Relaxed structures from a DFT study of BHOH adsorbed on Mo(111)

They can include metastable forms and reference structures, such as a clean host or a free molecule. Learned potentials proposed many of the starting structures, and made any amorphous part.

A slab (BH2Mo84O), relaxed in rev-vdW-DF2 with the first 42 atoms held:
88
Lattice="11.7814 0 0 -5.8907 10.203 0 0 0 25" pbc="T T F"
Mo 9.257 0.486 6
Mo 1.683 1.943 6
Mo 5.891 3.401 6
Mo -1.683 4.859 6
Mo 2.525 6.316 6
Mo 6.732 7.774 6
Mo -0.841 9.231 6
Mo 6.732 0.972 6.909
Mo -0.841 2.429 6.909
Mo 3.366 3.887 6.909
Mo 7.574 5.344 6.909
Mo 0 6.802 6.909
Mo 4.208 8.26 6.909
Mo -3.366 9.717 6.909
Mo 0 0 7.818
Mo 4.208 1.458 7.818
Mo 8.415 2.915 7.818
Mo 0.842 4.373 7.818
Mo 5.049 5.83 7.818
Mo -2.525 7.288 7.818
Mo 1.683 8.745 7.818
Mo 9.257 0.486 8.727
Mo 1.683 1.943 8.727
Mo 5.891 3.401 8.727
Mo -1.683 4.859 8.727
Mo 2.525 6.316 8.727
Mo 6.732 7.774 8.727
Mo -0.841 9.231 8.727
Mo 6.732 0.972 9.636
Mo -0.841 2.429 9.636
Mo 3.366 3.887 9.636
Mo 7.574 5.344 9.636
Mo 0 6.802 9.636
Mo 4.208 8.26 9.636
Mo -3.366 9.717 9.636
Mo 0 0 10.545
Mo 4.208 1.458 10.545
Mo 8.415 2.915 10.545
Mo 0.842 4.373 10.545
Mo 5.049 5.83 10.545
Mo -2.525 7.288 10.545
Mo 1.683 8.745 10.545
Mo 9.255 0.486 11.462
Mo 1.683 1.945 11.466
Mo 5.891 3.399 11.468
Mo -1.686 4.86 11.467
Mo 2.524 6.314 11.465
Mo 6.731 7.773 11.463
Mo -0.843 9.234 11.468
Mo 6.725 0.968 12.408
Mo -0.843 2.425 12.399
Mo 3.368 3.879 12.398
Mo 7.577 5.339 12.402
Mo -0.006 6.8 12.393
Mo 4.21 8.255 12.396
Mo -3.376 9.711 12.358
Mo 4.193 1.445 13.292
Mo 8.406 2.91 13.295
Mo 0.836 4.378 13.287
Mo 5.05 5.822 13.29
Mo -2.539 7.301 13.281
Mo 1.68 8.746 13.292
Mo 5.887 10.202 13.288
Mo 9.263 0.485 14.283
Mo 1.693 1.962 14.277
Mo 5.866 3.385 14.293
Mo -1.704 4.871 14.291
Mo 2.528 6.316 14.279
Mo 6.738 7.749 14.281
Mo -0.855 9.227 14.262
Mo 6.741 0.966 15.04
Mo -0.836 2.43 15.016
Mo 3.362 3.893 15.029
Mo 7.582 5.337 15.032
Mo -0.004 6.798 15.018
Mo 4.219 8.253 15.017
Mo -3.419 9.719 15.023
Mo 8.408 2.911 15.747
Mo 0.826 4.384 15.739
Mo 5.045 5.817 15.743
Mo 1.714 8.729 15.733
Mo 11.757 0.006 15.752
Mo 4.209 1.462 15.819
Mo -2.501 7.252 15.813
B -1.911 9.563 16.701
H 4.568 0.353 17.303
O -1.887 8.441 17.617
H -1.025 8.267 18.044

A slab (BH2Mo84O), relaxed in rev-vdW-DF2 with the first 42 atoms held:
88
Lattice="11.7814 0 0 -5.8907 10.203 0 0 0 25" pbc="T T F"
Mo 9.257 0.486 6
Mo 1.683 1.943 6
Mo 5.891 3.401 6
Mo -1.683 4.859 6
Mo 2.525 6.316 6
Mo 6.732 7.774 6
Mo -0.841 9.231 6
Mo 6.732 0.972 6.909
Mo -0.841 2.429 6.909
Mo 3.366 3.887 6.909
Mo 7.574 5.344 6.909
Mo 0 6.802 6.909
Mo 4.208 8.26 6.909
Mo -3.366 9.717 6.909
Mo 0 0 7.818
Mo 4.208 1.458 7.818
Mo 8.415 2.915 7.818
Mo 0.842 4.373 7.818
Mo 5.049 5.83 7.818
Mo -2.525 7.288 7.818
Mo 1.683 8.745 7.818
Mo 9.257 0.486 8.727
Mo 1.683 1.943 8.727
Mo 5.891 3.401 8.727
Mo -1.683 4.859 8.727
Mo 2.525 6.316 8.727
Mo 6.732 7.774 8.727
Mo -0.841 9.231 8.727
Mo 6.732 0.972 9.636
Mo -0.841 2.429 9.636
Mo 3.366 3.887 9.636
Mo 7.574 5.344 9.636
Mo 0 6.802 9.636
Mo 4.208 8.26 9.636
Mo -3.366 9.717 9.636
Mo 0 0 10.545
Mo 4.208 1.458 10.545
Mo 8.415 2.915 10.545
Mo 0.842 4.373 10.545
Mo 5.049 5.83 10.545
Mo -2.525 7.288 10.545
Mo 1.683 8.745 10.545
Mo 9.257 0.486 11.47
Mo 1.684 1.944 11.453
Mo 5.89 3.401 11.467
Mo -1.682 4.859 11.464
Mo 2.527 6.316 11.468
Mo 6.73 7.772 11.466
Mo -0.841 9.231 11.464
Mo 6.736 0.969 12.399
Mo -0.844 2.425 12.403
Mo 3.365 3.878 12.41
Mo 7.567 5.341 12.403
Mo -0.003 6.8 12.399
Mo 4.207 8.252 12.405
Mo -3.367 9.712 12.396
Mo 4.205 1.451 13.268
Mo 8.409 2.915 13.286
Mo 0.841 4.374 13.291
Mo 5.03 5.82 13.299
Mo -2.532 7.292 13.285
Mo 1.684 8.74 13.292
Mo -5.885 10.198 13.282
Mo 9.277 0.467 14.298
Mo 1.683 1.932 14.261
Mo 5.88 3.381 14.299
Mo -1.699 4.872 14.285
Mo 2.508 6.305 14.306
Mo 6.702 7.771 14.295
Mo -0.833 9.245 14.293
Mo 6.746 0.968 15.021
Mo -0.878 2.44 15.007
Mo 7.558 5.346 15.02
Mo -0.016 6.806 15.023
Mo 4.207 8.261 15.038
Mo -3.365 9.676 15.027
Mo 3.361 3.891 15.061
Mo 8.404 2.92 15.741
Mo 0.808 4.381 15.735
Mo -2.537 7.286 15.746
Mo 1.675 8.739 15.742
Mo 0.006 0.015 15.794
Mo 4.215 1.443 15.787
Mo 5.035 5.822 15.754
B 2.006 1.583 16.478
H 3.066 1.67 17.256
O 0.906 1.35 17.432
H 1.203 0.972 18.284

A slab (BH2Mo84O), relaxed in rev-vdW-DF2 with the first 42 atoms held:
88
Lattice="11.7814 0 0 -5.8907 10.203 0 0 0 25" pbc="T T F"
Mo 9.257 0.486 6
Mo 1.683 1.943 6
Mo 5.891 3.401 6
Mo -1.683 4.859 6
Mo 2.525 6.316 6
Mo 6.732 7.774 6
Mo -0.841 9.231 6
Mo 6.732 0.972 6.909
Mo -0.841 2.429 6.909
Mo 3.366 3.887 6.909
Mo 7.574 5.344 6.909
Mo 0 6.802 6.909
Mo 4.208 8.26 6.909
Mo -3.366 9.717 6.909
Mo 0 0 7.818
Mo 4.208 1.458 7.818
Mo 8.415 2.915 7.818
Mo 0.842 4.373 7.818
Mo 5.049 5.83 7.818
Mo -2.525 7.288 7.818
Mo 1.683 8.745 7.818
Mo 9.257 0.486 8.727
Mo 1.683 1.943 8.727
Mo 5.891 3.401 8.727
Mo -1.683 4.859 8.727
Mo 2.525 6.316 8.727
Mo 6.732 7.774 8.727
Mo -0.841 9.231 8.727
Mo 6.732 0.972 9.636
Mo -0.841 2.429 9.636
Mo 3.366 3.887 9.636
Mo 7.574 5.344 9.636
Mo 0 6.802 9.636
Mo 4.208 8.26 9.636
Mo -3.366 9.717 9.636
Mo 0 0 10.545
Mo 4.208 1.458 10.545
Mo 8.415 2.915 10.545
Mo 0.842 4.373 10.545
Mo 5.049 5.83 10.545
Mo -2.525 7.288 10.545
Mo 1.683 8.745 10.545
Mo 9.26 0.488 11.464
Mo 1.68 1.943 11.47
Mo 5.888 3.402 11.465
Mo -1.681 4.859 11.454
Mo 2.526 6.317 11.464
Mo 6.735 7.779 11.469
Mo -0.842 9.231 11.464
Mo 6.73 0.962 12.397
Mo -0.842 2.428 12.415
Mo 3.365 3.883 12.397
Mo 7.571 5.341 12.392
Mo -0.002 6.798 12.39
Mo 4.21 8.26 12.405
Mo -3.371 9.714 12.404
Mo -0.004 0.015 13.304
Mo 4.194 1.451 13.291
Mo 8.412 2.909 13.289
Mo 0.839 4.376 13.271
Mo 5.048 5.833 13.287
Mo -2.519 7.286 13.279
Mo 1.676 8.742 13.287
Mo 9.248 0.477 14.295
Mo 1.67 1.972 14.305
Mo 5.875 3.385 14.281
Mo -1.688 4.861 14.256
Mo 2.534 6.302 14.284
Mo 6.753 7.785 14.3
Mo -0.871 9.227 14.286
Mo 6.714 0.957 15.016
Mo 3.369 3.881 15.024
Mo 7.542 5.336 15.008
Mo 0.015 6.83 15.025
Mo 4.206 8.255 15.022
Mo -3.376 9.709 15.035
Mo -0.861 2.422 15.068
Mo 4.189 1.451 15.744
Mo 8.365 2.901 15.732
Mo 5.056 5.829 15.743
Mo 1.678 8.744 15.745
Mo 11.769 -0.001 15.757
Mo 0.847 4.397 15.793
Mo -2.517 7.25 15.803
B -1.22 5.129 16.499
H -0.287 4.596 17.264
O -2.1 5.801 17.485
H -2.931 5.308 17.655

A slab (BH2Mo84O), relaxed in rev-vdW-DF2 with the first 42 atoms held:
88
Lattice="11.7814 0 0 -5.8907 10.203 0 0 0 25" pbc="T T F"
Mo 9.257 0.486 6
Mo 1.683 1.943 6
Mo 5.891 3.401 6
Mo -1.683 4.859 6
Mo 2.525 6.316 6
Mo 6.732 7.774 6
Mo -0.841 9.231 6
Mo 6.732 0.972 6.909
Mo -0.841 2.429 6.909
Mo 3.366 3.887 6.909
Mo 7.574 5.344 6.909
Mo 0 6.802 6.909
Mo 4.208 8.26 6.909
Mo -3.366 9.717 6.909
Mo 0 0 7.818
Mo 4.208 1.458 7.818
Mo 8.415 2.915 7.818
Mo 0.842 4.373 7.818
Mo 5.049 5.83 7.818
Mo -2.525 7.288 7.818
Mo 1.683 8.745 7.818
Mo 9.257 0.486 8.727
Mo 1.683 1.943 8.727
Mo 5.891 3.401 8.727
Mo -1.683 4.859 8.727
Mo 2.525 6.316 8.727
Mo 6.732 7.774 8.727
Mo -0.841 9.231 8.727
Mo 6.732 0.972 9.636
Mo -0.841 2.429 9.636
Mo 3.366 3.887 9.636
Mo 7.574 5.344 9.636
Mo 0 6.802 9.636
Mo 4.208 8.26 9.636
Mo -3.366 9.717 9.636
Mo 0 0 10.545
Mo 4.208 1.458 10.545
Mo 8.415 2.915 10.545
Mo 0.842 4.373 10.545
Mo 5.049 5.83 10.545
Mo -2.525 7.288 10.545
Mo 1.683 8.745 10.545
Mo 9.256 0.487 11.464
Mo 1.684 1.944 11.461
Mo 5.89 3.402 11.472
Mo -1.684 4.862 11.466
Mo 2.523 6.319 11.456
Mo 6.737 7.772 11.465
Mo -0.838 9.231 11.468
Mo 6.725 0.971 12.401
Mo -0.848 2.422 12.396
Mo 3.366 3.884 12.392
Mo 7.574 5.344 12.406
Mo 0 6.801 12.413
Mo 4.208 8.254 12.39
Mo -3.365 9.708 12.4
Mo 4.203 1.457 13.288
Mo 8.407 2.92 13.292
Mo 0.831 4.372 13.289
Mo 5.042 5.839 13.282
Mo -2.513 7.281 13.304
Mo 1.684 8.747 13.272
Mo 5.883 10.196 13.284
Mo 9.229 0.489 14.284
Mo 1.663 1.92 14.273
Mo 5.88 3.436 14.301
Mo -1.685 4.855 14.298
Mo 2.523 6.316 14.255
Mo 6.742 7.751 14.286
Mo -0.828 9.234 14.302
Mo 6.714 0.988 15.022
Mo -0.855 2.413 15.017
Mo 3.352 3.856 15.008
Mo 7.559 5.342 15.039
Mo 4.232 8.278 15.024
Mo -3.373 9.707 15.019
Mo -0.008 6.788 15.068
Mo 4.181 1.459 15.744
Mo 8.407 2.914 15.743
Mo 0.832 4.324 15.733
Mo 5.883 10.197 15.746
Mo 5.004 5.847 15.808
Mo -2.526 7.287 15.756
Mo 1.683 8.76 15.79
B 2.731 6.84 16.5
H 2.059 7.678 17.265
O 3.509 6.049 17.483
H 3.129 5.157 17.639

A slab (BH2Mo84O), relaxed in rev-vdW-DF2 with the first 42 atoms held:
88
Lattice="11.7814 0 0 -5.8907 10.203 0 0 0 25" pbc="T T F"
Mo 9.257 0.486 6
Mo 1.683 1.943 6
Mo 5.891 3.401 6
Mo -1.683 4.859 6
Mo 2.525 6.316 6
Mo 6.732 7.774 6
Mo -0.841 9.231 6
Mo 6.732 0.972 6.909
Mo -0.841 2.429 6.909
Mo 3.366 3.887 6.909
Mo 7.574 5.344 6.909
Mo 0 6.802 6.909
Mo 4.208 8.26 6.909
Mo -3.366 9.717 6.909
Mo 0 0 7.818
Mo 4.208 1.458 7.818
Mo 8.415 2.915 7.818
Mo 0.842 4.373 7.818
Mo 5.049 5.83 7.818
Mo -2.525 7.288 7.818
Mo 1.683 8.745 7.818
Mo 9.257 0.486 8.727
Mo 1.683 1.943 8.727
Mo 5.891 3.401 8.727
Mo -1.683 4.859 8.727
Mo 2.525 6.316 8.727
Mo 6.732 7.774 8.727
Mo -0.841 9.231 8.727
Mo 6.732 0.972 9.636
Mo -0.841 2.429 9.636
Mo 3.366 3.887 9.636
Mo 7.574 5.344 9.636
Mo 0 6.802 9.636
Mo 4.208 8.26 9.636
Mo -3.366 9.717 9.636
Mo 0 0 10.545
Mo 4.208 1.458 10.545
Mo 8.415 2.915 10.545
Mo 0.842 4.373 10.545
Mo 5.049 5.83 10.545
Mo -2.525 7.288 10.545
Mo 1.683 8.745 10.545
Mo 9.257 0.488 11.463
Mo 1.683 1.945 11.472
Mo 5.89 3.404 11.467
Mo -1.684 4.861 11.453
Mo 2.529 6.314 11.465
Mo 6.735 7.773 11.467
Mo -0.841 9.233 11.464
Mo 6.728 0.965 12.398
Mo -0.843 2.426 12.403
Mo 3.368 3.885 12.405
Mo 7.573 5.343 12.41
Mo -0.001 6.797 12.395
Mo 4.208 8.251 12.401
Mo -3.372 9.717 12.399
Mo 4.204 1.462 13.292
Mo 8.404 2.917 13.291
Mo 0.834 4.381 13.284
Mo 5.059 5.823 13.303
Mo -2.526 7.292 13.27
Mo 1.675 8.738 13.287
Mo 5.886 10.2 13.286
Mo 9.24 0.468 14.28
Mo 1.678 1.974 14.3
Mo 5.894 3.396 14.305
Mo -1.686 4.862 14.257
Mo 2.532 6.295 14.292
Mo 6.744 7.775 14.302
Mo -0.867 9.234 14.287
Mo 6.725 0.957 15.022
Mo -0.848 2.39 15.008
Mo 3.352 3.884 15.039
Mo 0.022 6.823 15.025
Mo 4.201 8.249 15.02
Mo -3.381 9.734 15.021
Mo 7.56 5.335 15.066
Mo 4.204 1.456 15.743
Mo 8.402 2.886 15.739
Mo 1.673 8.739 15.747
Mo 5.871 10.194 15.742
Mo 0.804 4.377 15.795
Mo 5.044 5.826 15.757
Mo -2.528 7.306 15.784
B -1.569 5.315 16.476
H -2.176 6.185 17.254
O -0.813 4.475 17.424
H -0.636 4.917 18.28
